Relaxed point defects in Mg2RhCu3 (P63/mmc)

Each is one defect in a periodic cell, named by the atoms that it adds and removes. Nearby atoms may have rearranged, and its site needn't be the most stable one. Unless it was free, the lattice is the bulk crystal's, which may come from another functional.

One Mg vacancy (Cu24Mg15Rh8), relaxed in r2SCAN:
47
Lattice="-4.8883 0 8.3586 -4.8883 0 -8.3586 4.8883 -8.4667 0" pbc="T T T"
Cu -1.202 -7.742 -6.374
Cu -2.41 -5.675 -6.277
Cu -3.684 -3.487 -6.252
Cu -4.888 -1.403 -6.336
Mg 0 -5.665 -4.805
Mg -2.45 -1.403 -4.66
Rh -2.484 -4.248 -4.159
Rh -4.888 -0.016 -4.212
Mg -2.435 -7.054 -3.663
Mg -4.888 -2.822 -3.666
Cu 0 -7.037 -2.096
Cu -1.2 -4.958 -2.094
Cu 1.201 -4.958 -2.094
Cu -2.425 -2.788 -2.077
Cu -6.142 -0.696 -2.065
Cu -3.634 -0.696 -2.065
Cu -3.688 -4.98 -2.022
Cu -1.227 -0.709 -1.99
Mg 0 -2.855 -0.471
Mg -2.536 -6.978 -0.4
Mg 2.536 -6.978 -0.4
Mg -4.888 -3.003 -0.395
Rh 0 -8.456 0.03
Rh -2.398 -4.202 0.013
Rh 2.398 -4.202 0.013
Rh -4.888 -5.655 0.528
Mg 0 -5.653 0.488
Mg -7.264 -1.432 0.499
Mg -2.512 -1.432 0.499
Cu -3.686 -7.742 1.985
Cu -1.261 -7.764 2.134
Cu 1.261 -7.764 2.134
Cu -2.478 -5.675 2.081
Cu -6.081 -3.549 2.102
Cu -3.695 -3.549 2.102
Cu -1.204 -3.487 2.107
Cu -4.888 -1.435 2.157
Mg 0 -5.653 3.736
Mg -2.438 -1.403 3.699
Rh -2.404 -4.248 4.199
Rh 0 -8.422 4.283
Mg -2.453 -7.054 4.696
Mg -4.888 -2.837 4.664
Cu -1.199 -4.98 6.337
Cu -2.463 -2.788 6.282
Cu -3.661 -0.709 6.369
Cu 0 -7.072 6.515

One Rh vacancy (Cu24Mg16Rh7), relaxed in r2SCAN:
47
Lattice="-4.8883 0 8.3586 -4.8883 0 -8.3586 4.8883 -8.4667 0" pbc="T T T"
Cu -4.888 -1.406 -6.352
Cu -1.222 -7.761 -6.344
Cu -2.427 -5.678 -6.277
Cu -3.686 -3.491 -6.28
Mg 0 -5.65 -4.667
Mg -2.449 -1.409 -4.662
Rh -2.464 -4.233 -4.179
Rh -4.888 -0.011 -4.218
Mg -2.449 -7.058 -3.697
Mg -4.888 -2.823 -3.708
Cu 0 -7.035 -2.114
Cu -3.686 -4.976 -2.079
Cu -1.2 -4.952 -2.1
Cu 1.2 -4.952 -2.1
Cu -2.427 -2.789 -2.082
Cu -6.147 -0.701 -2.096
Cu -3.629 -0.701 -2.096
Cu -1.222 -0.706 -2.015
Mg -2.406 -7.038 -0.485
Mg 2.406 -7.038 -0.485
Mg 0 -2.862 -0.49
Mg -4.888 -2.821 -0.491
Rh -2.444 -4.233 0
Rh 2.444 -4.233 0
Rh -4.888 0 0
Mg -4.888 -5.605 0.49
Mg 0 -5.646 0.491
Mg -7.294 -1.429 0.485
Mg -2.482 -1.429 0.485
Cu -3.667 -7.761 2.015
Cu -1.259 -7.766 2.096
Cu 1.259 -7.766 2.096
Cu -2.461 -5.678 2.082
Cu -6.089 -3.515 2.1
Cu -3.688 -3.515 2.1
Cu -1.202 -3.491 2.079
Cu -4.888 -1.432 2.114
Mg 0 -5.644 3.708
Mg -2.439 -1.409 3.697
Rh 0 -8.455 4.218
Rh -2.425 -4.233 4.179
Mg -2.439 -7.058 4.662
Mg -4.888 -2.817 4.667
Cu -1.202 -4.976 6.28
Cu -2.461 -2.789 6.277
Cu -3.667 -0.706 6.344
Cu 0 -7.061 6.352

One Cu vacancy (Cu23Mg16Rh8), relaxed in r2SCAN:
47
Lattice="-4.8883 0 8.3586 -4.8883 0 -8.3586 4.8883 -8.4667 0" pbc="T T T"
Cu -1.237 -7.744 -6.269
Cu -2.444 -5.661 -6.269
Cu -3.691 -3.52 -6.269
Cu -4.892 -1.431 -6.269
Mg -0.002 -5.638 -4.655
Mg -2.444 -1.399 -4.646
Rh 0.024 -8.442 -4.185
Rh -2.444 -4.23 -4.168
Mg -2.444 -7.057 -3.715
Mg -4.885 -2.825 -3.712
Cu 0 -7.034 -2.09
Cu -3.685 -4.949 -2.072
Cu -1.203 -4.949 -2.072
Cu 1.203 -4.949 -2.108
Cu -6.127 -0.727 -2.102
Cu -3.649 -0.727 -2.077
Cu -1.239 -0.727 -2.077
Cu -2.444 -2.817 -2.032
Mg -2.444 -7.054 -0.479
Mg 2.444 -7.057 -0.464
Mg -4.891 -2.825 -0.467
Mg 0.003 -2.825 -0.467
Rh -4.864 -8.442 0.006
Rh -0.024 -8.442 0.006
Rh -2.444 -4.292 0.05
Mg -4.89 -5.638 0.476
Mg 0.002 -5.638 0.476
Mg -7.332 -1.399 0.467
Mg -2.444 -1.416 0.484
Cu -3.631 -7.693 2.09
Cu -1.257 -7.693 2.09
Cu 1.237 -7.744 2.09
Cu -3.677 -3.563 2.09
Cu -1.212 -3.563 2.09
Cu -6.086 -3.52 2.09
Cu -4.885 -1.431 2.09
Mg 0.002 -5.638 3.704
Mg -2.444 -1.416 3.695
Rh -2.444 -4.292 4.129
Rh -0.024 -8.442 4.174
Mg -4.891 -2.825 4.647
Mg -2.444 -7.054 4.658
Cu -2.444 -2.817 6.211
Cu 0 -7.034 6.269
Cu -1.203 -4.949 6.251
Cu -3.649 -0.727 6.256
Rh -2.444 -4.23 8.347
